Relaxed structures from a DFT study of an O vacancy near the interface of amorphous HfO2 on amorphous InGa3Zn2O8

They can include metastable forms and reference structures, such as a clean host or a free molecule. Learned potentials proposed many of the starting structures, and made any amorphous part.

A periodic cell (Ga30Hf40In10O159Zn20, charge +1, net moment 1 μB), relaxed in r2SCAN:
259
Lattice="11 0 0 0 11 0 0 0 25.96" pbc="T T T"
Ga 0.865 4.864 0.183
O 0.602 1.364 0.407
Ga 1.805 9.396 0.559
O 4.246 0.016 0.668
O 4.459 5.757 0.768
O 0.503 8.104 0.826
Zn 4.73 1.915 0.971
O 10.25 5.851 0.956
O 3.428 8.473 0.991
In 9.728 2.48 1.112
O 7.722 9.988 1.264
O 7.128 5.888 1.65
Zn 7.136 8.024 1.593
Zn 7.265 0.878 1.675
O 1.786 5.54 1.706
In 9.799 9.87 1.783
O 1.05 10.411 1.939
Zn 5.603 4.604 2.021
Ga 1.379 1.336 2.149
O 6.171 2.663 2.134
Ga 4.498 9.78 2.089
O 3.128 2.073 2.193
Ga 0.472 6.801 2.252
O 9.028 7.787 2.289
O 0.532 3.076 2.397
Ga 8.842 5.679 2.405
O 9.286 0.899 2.503
O 8.888 3.805 2.591
In 3.44 6.829 2.599
Zn 2.583 3.884 2.729
O 5.343 8.033 2.821
O 5.773 0.049 2.926
O 1.633 7.873 3.203
O 4.19 4.959 3.435
O 3.336 10.161 3.484
Zn 7.479 2.959 3.588
O 10.436 5.899 3.614
Zn 4.032 1.013 3.687
Ga 1.468 9.7 3.736
Ga 0.049 4.104 3.888
O 10.375 9.657 3.921
O 1.121 0.787 4.083
O 7.826 6.241 4.223
Ga 6.311 7.482 4.288
In 9.353 7.874 4.441
Ga 6.744 10.591 4.388
In 10.024 0.809 4.535
O 1.788 4.309 4.556
O 7.408 8.928 4.62
O 7.946 0.925 4.983
O 10.15 2.985 5.041
O 3.303 6.893 4.981
O 6.497 3.607 5.056
O 3.62 1.964 5.245
Ga 3.338 5.076 5.219
Ga 7.092 5.191 5.634
O 1.596 9.415 5.631
O 5.823 6.562 5.786
O 5.716 0.084 5.86
In 1.883 1.168 6.034
Zn 4.99 2.894 6.136
Ga 2.71 8.076 6.167
O 9.798 7.841 6.46
O 10.685 0.274 6.589
Ga 7.251 0.921 6.734
Ga 10.436 3.392 6.809
O 4.044 4.512 6.835
Zn 0.018 9.304 6.79
Ga 4.532 10.073 6.832
O 8.064 5.049 7.165
O 1.041 2.598 7.291
O 10.624 5.141 7.269
Zn 5.679 7.428 7.446
O 3.077 0.037 7.454
O 6.258 2.244 7.51
O 9.107 2.342 7.622
Ga 9.203 6.514 7.625
O 2.029 7.461 7.766
O 5.769 9.312 7.911
O 8.143 10.772 7.91
Ga 9.807 0.669 8.211
Zn 0.962 5.871 8.338
O 7.568 7.379 8.311
In 7.693 3.558 8.658
O 0.459 9.77 8.702
Ga 4.176 4.704 8.752
Ga 7.518 9.202 8.787
O 4.563 6.656 8.87
Zn 1.71 2.651 9.015
Ga 2.245 10.329 8.957
Zn 5.351 1.755 9.143
O 3.715 2.906 9.147
O 10.275 6.831 9.237
O 6.001 4.586 9.486
Ga 2.881 7.377 9.484
O 2.408 5.451 9.623
O 3.468 9.155 9.674
O 1.904 0.783 9.979
O 9.845 0.968 10.045
Ga 10.769 8.635 10.032
O 7.091 2.063 10.1
O 8.988 9.24 10.099
In 6.358 6.578 10.16
O 8.856 4.148 10.436
O 6.452 8.871 10.398
O 4.745 0.58 10.471
O 1.373 7.791 10.645
Ga 9.564 5.851 10.704
O 1.126 3.143 10.757
Ga 4.863 9.798 10.77
Ga 8.236 0.928 11
Zn 0.428 0.401 11.117
In 3.303 1.949 11.185
O 8.143 6.83 11.212
Ga 1.864 4.776 11.446
Zn 7.27 3.497 11.576
O 3.567 3.979 11.699
O 10.982 5.3 11.717
Ga 7.972 8.796 11.667
O 5.103 6.686 11.844
O 0.09 9.57 11.864
In 10.287 3.116 12.041
O 7.658 10.663 12.19
O 8.354 2.083 12.492
Ga 4.736 5.062 12.524
Ga 1.157 8.013 12.52
O 4.67 9.415 12.501
O 0.011 1.262 12.81
O 2.138 6.287 12.841
O 2.889 0.918 12.925
O 6.259 4.152 12.975
Zn 5.764 7.986 13.237
O 1.304 3.685 13.333
O 10.627 7.384 13.439
O 7.653 8.248 13.376
Zn 10.398 10.384 13.473
Zn 3.486 10.191 13.687
O 9.721 4.168 13.83
Hf 0.267 5.487 13.892
Hf 7.421 0.78 14.093
Hf 1.592 1.898 14.101
O 2.147 8.609 14.056
O 4.319 5.236 14.372
Zn 8.955 7.443 14.552
O 5.744 2.02 14.699
Hf 3.194 6.905 14.732
O 8.947 10.664 14.724
Hf 5.762 4.011 15.046
O 4.944 7.915 14.985
O 0.573 10.803 15.041
O 8.47 2.117 15.335
O 6.136 10.606 15.275
O 1.681 5.644 15.386
O 3.047 2.427 15.493
O 7.352 5.048 15.604
O 10.086 5.93 15.628
O 3.31 10.568 15.565
O 0.407 2.208 15.74
Hf 9.149 4.062 15.831
Hf 9.963 0.849 16.095
Hf 4.616 0.986 16.116
O 7.961 7.87 16.161
Hf 1.567 9.455 16.178
Hf 6.18 8.857 16.439
O 2.712 7.674 16.611
O 0.001 8.097 16.702
O 5.414 3.961 17.033
Hf 1.841 2.994 17.145
O 10.97 4.112 17.077
Hf 0.692 6.196 17.092
O 10.157 10.379 17.481
O 5.965 1.221 17.605
O 5.491 7.19 17.571
O 8.451 4.271 17.747
Hf 9.147 8.492 17.74
Hf 6.862 5.627 17.809
O 9.537 1.837 17.867
O 3.51 1.876 17.886
O 4.954 9.723 17.927
O 7.512 9.705 17.889
O 2.155 10.077 17.916
O 2.196 4.824 18.023
Hf 3.696 8.086 18.445
O 1.063 1.777 18.55
O 8.252 6.85 18.692
Hf 5.283 2.849 18.799
Hf 10.068 3.651 18.918
O 10.761 5.768 18.922
O 1.666 7.516 18.996
Hf 10.087 0.42 19.236
Hf 6.415 10.946 19.203
Hf 2.69 0.504 19.315
O 6.111 4.761 19.441
O 10.143 8.447 19.544
O 3.848 6.451 19.672
O 6.924 2.107 19.794
Hf 1.792 5.624 19.927
O 4.64 0.946 19.989
O 3.273 9.425 20.102
O 8.368 10.819 20.095
O 0.786 10.8 20.183
O 0.75 3.899 20.333
O 8.893 4.54 20.319
O 9.884 2.078 20.444
O 4.191 3.456 20.432
Hf 9.466 6.522 20.46
Hf 0.976 8.784 20.509
O 6.137 9.758 20.905
O 2.378 1.596 21.131
Hf 4.743 5.338 21.183
Hf 7.584 3.292 21.271
O 0.407 6.798 21.278
O 8.051 7.703 21.324
Hf 0.575 2.276 21.519
O 2.665 5.613 21.756
Hf 8.098 9.654 21.779
Hf 4.377 9.062 21.873
O 10.263 9.487 21.919
Hf 4.214 2.021 21.995
O 6.636 4.937 22.005
O 5.284 7.199 22.016
O 2.277 8.457 22.151
O 6.222 2.168 22.508
O 4.256 10.98 22.534
O 9.128 5.78 22.555
O 8.703 2.809 22.902
O 4.231 3.981 22.902
Hf 7.214 6.728 22.963
O 0.507 3.471 23.122
Hf 1.62 6.785 23.071
O 0.431 0.948 23.233
O 7.11 8.783 23.431
O 8.663 10.783 23.47
Hf 10.66 10.168 23.723
Hf 9.699 4.34 23.812
O 3.168 1.73 24.03
O 0.32 8.222 23.957
O 4.216 8.926 24.034
Hf 7.096 2.253 24.399
O 3.065 6.366 24.43
O 0.289 5.808 24.521
O 5.744 5.997 24.477
Hf 3.923 10.874 24.56
O 6.075 0.36 24.712
Hf 1.269 2.174 24.68
Hf 4.116 4.496 24.777
O 8.37 6.814 24.807
O 8.037 4.008 24.988
O 1.908 10.332 24.961
Hf 7.489 9.979 25.087
O 5.424 3.049 25.411
Hf 10.177 7.39 25.381
Hf 4.57 7.462 25.393
O 10.662 3.517 25.523
O 2.318 3.826 25.493
O 9.618 9.473 25.491
Zn 7.186 5.518 25.752
O 8.207 1.381 25.904
O 6.202 8.484 25.915

A periodic cell (Ga30Hf40In10O159Zn20, charge +1, net moment 1 μB), relaxed in r2SCAN:
259
Lattice="11 0 0 0 11 0 0 0 25.96" pbc="T T T"
Ga 0.857 4.874 0.151
O 0.609 1.331 0.398
Ga 1.815 9.407 0.551
O 4.216 0.039 0.662
O 4.484 5.776 0.786
O 0.547 8.094 0.888
Zn 4.737 1.927 1.002
O 10.274 5.855 0.961
O 3.439 8.492 0.997
In 9.749 2.466 1.107
O 7.72 10.026 1.256
Zn 7.13 8.064 1.598
Zn 7.265 0.913 1.668
O 1.806 5.54 1.663
O 7.134 5.881 1.669
In 9.785 9.915 1.8
Zn 5.609 4.597 2.047
O 1.077 10.399 1.961
Ga 4.463 9.828 2.108
Ga 1.403 1.311 2.153
O 3.139 2.075 2.219
O 6.228 2.697 2.151
O 9.019 7.815 2.236
Ga 0.557 6.804 2.292
O 0.516 3.031 2.351
Ga 8.867 5.764 2.396
In 3.511 6.769 2.528
O 9.253 0.947 2.562
Zn 2.491 3.884 2.645
O 9.015 3.876 2.658
O 5.316 8.05 2.848
O 5.758 0.104 2.873
O 1.772 7.804 3.331
O 4.134 4.909 3.433
O 3.333 10.25 3.52
Zn 7.538 3.048 3.592
O 10.473 5.967 3.61
Zn 4.067 1.088 3.784
Ga 10.877 4.062 3.796
Ga 1.495 9.726 3.769
O 10.393 9.686 3.896
O 1.14 0.802 4.122
O 7.894 6.289 4.218
Ga 6.37 7.537 4.274
Ga 6.737 10.628 4.33
In 9.38 7.912 4.432
O 1.638 4.225 4.47
O 7.465 8.984 4.5
In 9.998 0.834 4.619
O 6.572 3.721 5.045
O 7.929 0.804 5.144
O 10.09 3.001 5.085
O 3.656 2.361 5.197
Ga 3.268 4.59 5.194
O 3.222 6.529 5.384
O 1.46 9.27 5.626
Ga 7.184 5.285 5.683
O 5.517 10.997 5.684
O 5.972 6.689 5.8
In 1.947 1.33 6.023
Ga 2.02 7.646 6.032
Zn 5.218 2.891 6.2
O 9.865 7.88 6.437
O 10.862 0.452 6.635
Ga 10.537 3.513 6.808
Zn 10.875 9.474 6.822
Ga 7.061 0.515 6.874
O 4.185 4.517 6.899
Zn 4.49 6.604 6.921
Ga 4.581 9.949 6.946
O 1.238 2.862 7.233
O 10.654 5.283 7.199
O 8.071 5.107 7.254
O 3.039 10.998 7.315
O 6.389 2.128 7.505
Ga 9.188 6.623 7.661
O 9.379 2.518 7.838
O 1.886 7.378 7.826
O 8.473 10.663 7.812
O 6.008 10.35 8.12
Ga 9.896 0.784 8.268
O 7.604 7.536 8.276
Zn 0.876 5.79 8.514
In 7.722 3.507 8.656
O 0.418 9.781 8.714
O 4.468 6.586 8.825
Ga 7.557 9.296 8.818
Ga 2.219 10.312 8.842
Ga 4.183 4.562 8.922
Zn 1.716 2.613 9.017
Zn 5.427 1.488 9.111
O 3.763 2.761 9.142
O 10.247 6.844 9.308
O 6.027 4.562 9.511
Ga 2.839 7.353 9.496
O 3.518 9.143 9.474
O 2.381 5.389 9.692
O 1.933 0.74 9.928
In 6.369 6.649 9.914
O 9.881 0.972 10.133
O 7.131 1.982 10.077
Ga 10.752 8.66 10.072
O 8.975 9.285 10.205
O 6.407 8.866 10.363
O 8.842 4.125 10.486
O 4.792 0.559 10.626
O 1.401 7.837 10.652
Ga 4.808 9.761 10.741
O 1.15 3.074 10.775
Ga 9.513 5.846 10.762
Ga 8.245 0.856 11.035
Zn 0.502 0.409 11.148
In 3.33 1.917 11.181
O 8.067 6.817 11.177
Zn 7.229 3.44 11.537
Ga 1.871 4.71 11.507
O 3.619 3.964 11.643
O 10.972 5.258 11.709
O 5.138 6.65 11.691
Ga 7.901 8.745 11.682
O 0.131 9.582 11.894
In 10.244 3.083 11.992
O 7.587 10.626 12.227
Ga 4.802 5.064 12.446
O 4.45 9.241 12.418
O 8.325 2.042 12.509
Ga 1.156 8.012 12.535
O 0.012 1.277 12.833
O 2.122 6.297 12.848
O 2.865 0.902 12.928
O 6.275 4.116 12.97
Zn 5.682 7.911 13.159
O 1.366 3.716 13.309
O 10.581 7.359 13.392
O 7.567 8.197 13.388
Zn 10.393 10.392 13.477
Zn 3.472 10.173 13.68
O 9.755 4.117 13.831
Hf 0.253 5.479 13.88
Hf 7.411 0.776 14.091
Hf 1.599 1.927 14.088
O 2.098 8.585 14.108
O 4.33 5.248 14.299
Zn 8.918 7.423 14.531
O 5.736 2.014 14.702
Hf 3.179 6.885 14.726
O 8.937 10.654 14.725
Hf 5.74 4.009 15.021
O 4.925 7.91 14.956
O 0.553 10.781 15.057
O 8.473 2.109 15.343
O 6.111 10.597 15.264
O 1.671 5.616 15.383
O 3.058 2.437 15.492
O 7.342 5.035 15.586
O 10.077 5.923 15.612
O 3.299 10.563 15.552
O 0.425 2.195 15.737
Hf 9.137 4.053 15.819
Hf 9.964 0.84 16.088
Hf 4.61 0.976 16.111
O 7.954 7.851 16.162
Hf 1.559 9.438 16.169
Hf 6.17 8.842 16.408
O 2.698 7.645 16.619
O 10.991 8.086 16.707
O 5.408 3.966 17.023
Hf 1.84 2.988 17.142
O 10.962 4.104 17.072
Hf 0.685 6.185 17.081
O 10.145 10.373 17.485
O 5.965 1.221 17.601
O 5.481 7.186 17.553
O 8.445 4.272 17.741
Hf 9.138 8.487 17.737
Hf 6.855 5.626 17.792
O 9.541 1.836 17.865
O 3.508 1.87 17.884
O 4.952 9.72 17.911
O 7.503 9.7 17.873
O 2.17 10.056 17.915
O 2.188 4.819 18.024
Hf 3.689 8.09 18.433
O 1.064 1.766 18.55
O 8.243 6.846 18.694
Hf 5.284 2.849 18.787
Hf 10.06 3.651 18.911
O 10.758 5.766 18.919
O 1.663 7.517 19.01
Hf 10.089 0.422 19.231
Hf 6.415 10.937 19.187
Hf 2.689 0.494 19.306
O 6.108 4.764 19.431
O 10.134 8.442 19.548
O 3.848 6.453 19.665
O 6.921 2.109 19.794
Hf 1.79 5.625 19.923
O 4.64 0.943 19.984
O 3.28 9.424 20.106
O 8.369 10.813 20.09
O 0.784 10.794 20.181
O 0.748 3.898 20.33
O 8.889 4.538 20.317
O 9.881 2.078 20.445
O 4.194 3.457 20.427
Hf 9.461 6.521 20.452
Hf 0.969 8.781 20.511
O 6.141 9.755 20.901
O 2.379 1.59 21.128
Hf 4.745 5.344 21.168
Hf 7.582 3.292 21.269
O 0.4 6.794 21.288
O 8.05 7.705 21.326
Hf 0.576 2.278 21.512
O 2.667 5.62 21.755
Hf 8.105 9.653 21.776
Hf 4.383 9.067 21.863
O 10.272 9.473 21.933
Hf 4.216 2.018 21.978
O 6.633 4.942 22
O 5.282 7.2 22.018
O 2.271 8.463 22.159
O 6.22 2.175 22.519
O 4.27 10.983 22.532
O 9.116 5.779 22.555
O 8.696 2.81 22.909
O 4.231 3.98 22.9
Hf 7.215 6.731 22.961
O 0.506 3.47 23.119
Hf 1.617 6.791 23.069
O 0.435 0.946 23.23
O 7.104 8.789 23.428
O 8.678 10.771 23.481
Hf 10.677 10.164 23.733
Hf 9.697 4.345 23.807
O 3.168 1.733 24.023
O 0.335 8.225 24.002
O 4.218 8.936 24.033
Hf 7.093 2.274 24.404
O 3.063 6.366 24.442
O 0.275 5.816 24.516
O 5.743 6.003 24.484
Hf 3.93 10.889 24.556
O 6.088 0.369 24.727
Hf 1.268 2.168 24.675
Hf 4.116 4.498 24.763
O 8.384 6.84 24.815
O 8.031 4.034 24.983
O 1.912 10.332 24.95
Hf 7.498 9.983 25.082
O 5.419 3.058 25.433
Hf 10.182 7.403 25.43
Hf 4.576 7.48 25.377
O 10.663 3.509 25.516
O 2.319 3.826 25.49
O 9.644 9.49 25.524
Zn 7.192 5.548 25.762
O 8.223 1.416 25.91
O 6.213 8.485 25.914

A periodic cell (Ga30Hf40In10O159Zn20, charge +1, net moment 1 μB), relaxed in r2SCAN:
259
Lattice="11 0 0 0 11 0 0 0 25.96" pbc="T T T"
Ga 0.89 4.847 0.103
O 0.693 1.327 0.376
Ga 1.857 9.385 0.497
O 4.266 0.028 0.667
O 4.541 5.74 0.702
O 0.607 8.055 0.832
O 10.317 5.797 0.927
O 3.496 8.479 0.906
Zn 4.802 1.901 1.037
In 9.79 2.451 1.068
O 7.709 10.026 1.247
O 1.848 5.503 1.606
O 7.165 5.838 1.635
Zn 7.165 8.04 1.59
Zn 7.304 0.907 1.652
In 9.802 9.865 1.742
O 1.14 10.369 1.917
Zn 5.685 4.566 2.048
Ga 1.458 1.278 2.128
O 6.297 2.659 2.147
O 9.078 7.752 2.12
Ga 4.533 9.785 2.09
Ga 0.581 6.758 2.234
O 3.213 2.035 2.32
O 0.579 3.004 2.335
Ga 8.888 5.694 2.356
In 3.55 6.795 2.355
O 9.352 0.894 2.459
Zn 2.536 3.87 2.594
O 9.051 3.816 2.65
O 5.37 8.031 2.791
O 5.759 0.076 2.959
O 1.811 7.73 3.257
O 4.155 5.004 3.364
O 3.363 10.092 3.504
O 10.504 5.929 3.576
Zn 7.629 2.887 3.653
Ga 1.52 9.611 3.692
Zn 4.026 0.931 3.797
Ga 10.934 4.038 3.774
O 10.429 9.622 3.809
O 1.219 0.762 4.089
O 7.902 6.258 4.179
Ga 6.387 7.547 4.272
O 7.579 8.948 4.297
Ga 6.863 10.603 4.321
O 1.723 4.208 4.436
In 9.439 7.832 4.366
In 10.097 0.801 4.482
O 7.996 1.027 4.889
O 10.164 2.958 5.046
O 6.564 3.693 5
Ga 3.23 4.989 5.048
O 3.351 6.805 5.49
Ga 7.171 5.263 5.625
O 1.353 9.257 5.571
O 3.975 1.38 5.703
O 5.998 6.705 5.815
O 6.132 10.654 5.989
In 1.83 1.085 6.091
Zn 5.128 2.955 6.138
Ga 2.105 7.808 6.205
O 9.779 7.802 6.421
O 10.734 0.342 6.565
O 4.059 4.457 6.585
Ga 7.47 0.93 6.73
Ga 10.475 3.389 6.812
Zn 10.763 9.392 6.788
Zn 4.608 6.322 7.039
Ga 4.644 10.938 6.978
O 1.12 2.644 7.278
O 10.524 5.128 7.323
O 7.918 5.155 7.298
O 2.864 10.659 7.328
O 6.332 2.18 7.474
O 9.146 2.302 7.618
Ga 9.023 6.665 7.691
O 8.344 10.706 7.836
O 1.825 7.438 7.94
Ga 9.915 0.649 8.311
O 7.457 7.64 8.298
Zn 0.779 5.809 8.513
O 5.611 10.514 8.522
In 7.703 3.523 8.654
O 0.272 9.839 8.713
Ga 7.316 9.428 8.809
O 4.419 6.424 8.94
Ga 2.137 10.166 8.948
Zn 1.753 2.6 9.018
Zn 5.474 1.457 9.222
O 3.788 2.777 9.16
O 10.139 6.886 9.279
Ga 4.172 4.545 9.566
Ga 2.773 7.313 9.613
O 3.423 9.069 9.679
O 6.097 4.551 9.799
O 2.241 5.438 9.788
O 1.946 0.684 9.939
O 7.176 1.973 10.038
In 6.353 6.716 9.975
O 9.9 1.056 10.138
Ga 10.612 8.697 10.082
O 8.873 9.384 10.192
O 8.86 4.127 10.436
O 6.356 8.905 10.432
Ga 9.487 5.857 10.748
O 1.234 7.86 10.672
Ga 4.779 9.876 10.745
O 1.251 3.046 10.816
O 4.842 0.693 10.889
Ga 8.256 0.871 11.045
Zn 0.502 0.448 11.182
In 3.257 1.932 11.227
O 8.073 6.858 11.202
Zn 7.142 3.485 11.478
O 3.709 4.123 11.482
Ga 1.818 4.745 11.57
O 10.915 5.228 11.722
O 5.1 6.725 11.731
Ga 7.875 8.799 11.699
O 0.041 9.642 11.92
In 10.169 3.107 11.983
O 7.603 10.666 12.262
O 4.426 9.322 12.437
O 8.257 2.1 12.494
Ga 4.837 5.152 12.522
Ga 1.07 8.068 12.547
O 10.956 1.341 12.843
O 2.076 6.343 12.843
O 2.771 0.923 12.965
O 6.275 4.149 13.001
Zn 5.646 8.026 13.176
O 1.433 3.779 13.307
O 10.522 7.365 13.39
O 7.537 8.234 13.4
Zn 10.317 10.451 13.493
Zn 3.425 10.21 13.695
O 9.782 4.101 13.861
Hf 0.224 5.51 13.897
Hf 7.362 0.822 14.093
Hf 1.539 1.978 14.109
O 2.038 8.617 14.111
O 4.283 5.256 14.322
Zn 8.872 7.434 14.536
O 5.682 2.041 14.711
Hf 3.14 6.929 14.722
O 8.877 10.688 14.751
Hf 5.724 4.028 15.042
O 4.889 7.931 14.968
O 0.509 10.825 15.059
O 8.422 2.144 15.348
O 6.069 10.622 15.258
O 1.647 5.651 15.384
O 3.007 2.444 15.511
O 7.329 5.06 15.597
O 10.053 5.943 15.62
O 3.256 10.577 15.569
O 0.368 2.236 15.75
Hf 9.126 4.07 15.836
Hf 9.916 0.868 16.097
Hf 4.574 0.985 16.124
O 7.925 7.862 16.171
Hf 1.511 9.476 16.177
Hf 6.148 8.872 16.407
O 2.664 7.677 16.611
O 10.961 8.106 16.702
O 5.383 3.992 17.027
O 10.954 4.135 17.082
Hf 0.678 6.217 17.092
Hf 1.816 3.004 17.16
O 10.139 10.395 17.482
O 5.95 1.244 17.591
O 5.464 7.216 17.555
O 8.43 4.29 17.747
Hf 9.12 8.51 17.736
Hf 6.85 5.66 17.787
O 3.489 1.887 17.896
O 9.514 1.857 17.869
O 7.487 9.731 17.86
O 4.926 9.753 17.893
O 2.127 10.075 17.928
O 2.188 4.836 18.018
Hf 3.675 8.107 18.422
O 1.036 1.774 18.561
O 8.241 6.867 18.688
Hf 5.279 2.872 18.781
Hf 10.05 3.667 18.913
O 10.754 5.78 18.919
O 1.653 7.522 18.99
Hf 10.094 0.441 19.227
Hf 6.417 10.968 19.184
Hf 2.688 0.503 19.313
O 6.089 4.795 19.415
O 10.137 8.46 19.534
O 3.841 6.481 19.668
O 6.922 2.123 19.776
Hf 1.794 5.634 19.921
O 4.646 0.953 19.98
O 3.273 9.441 20.09
O 8.374 10.828 20.083
O 0.779 10.819 20.202
O 0.746 3.905 20.315
O 8.878 4.555 20.302
O 9.862 2.097 20.445
O 4.191 3.467 20.415
Hf 9.474 6.529 20.445
Hf 0.97 8.794 20.5
O 6.149 9.76 20.882
O 2.392 1.604 21.12
Hf 4.759 5.35 21.156
Hf 7.607 3.279 21.262
O 0.415 6.806 21.273
O 8.055 7.707 21.299
Hf 0.581 2.276 21.491
O 2.675 5.61 21.746
Hf 4.393 9.07 21.838
Hf 8.113 9.652 21.761
O 10.28 9.458 21.915
Hf 4.235 2.026 21.967
O 6.655 4.935 21.973
O 5.297 7.204 22.004
O 2.283 8.466 22.141
O 6.244 2.164 22.501
O 9.143 5.772 22.521
O 4.282 10.985 22.511
O 8.719 2.804 22.899
O 4.265 3.983 22.882
Hf 7.245 6.719 22.933
O 0.525 3.463 23.093
Hf 1.638 6.79 23.056
O 0.449 0.933 23.202
O 7.138 8.776 23.415
O 8.697 10.765 23.46
Hf 10.689 10.151 23.71
Hf 9.716 4.344 23.791
O 3.207 1.732 23.997
O 0.343 8.214 23.988
O 4.254 8.944 23.994
Hf 7.122 2.259 24.39
O 5.787 5.981 24.425
O 3.092 6.357 24.412
O 0.298 5.802 24.486
Hf 3.968 10.893 24.539
Hf 1.303 2.147 24.637
O 6.104 0.357 24.698
Hf 4.151 4.479 24.758
O 8.421 6.787 24.776
O 1.951 10.329 24.91
O 8.069 4.006 24.985
Hf 7.519 9.981 25.07
Hf 4.636 7.471 25.291
O 5.449 3.034 25.426
Hf 10.198 7.379 25.42
O 10.699 3.476 25.476
O 2.354 3.8 25.462
O 9.655 9.469 25.503
Zn 7.205 5.526 25.73
O 8.259 1.374 25.863
O 6.27 8.45 25.88
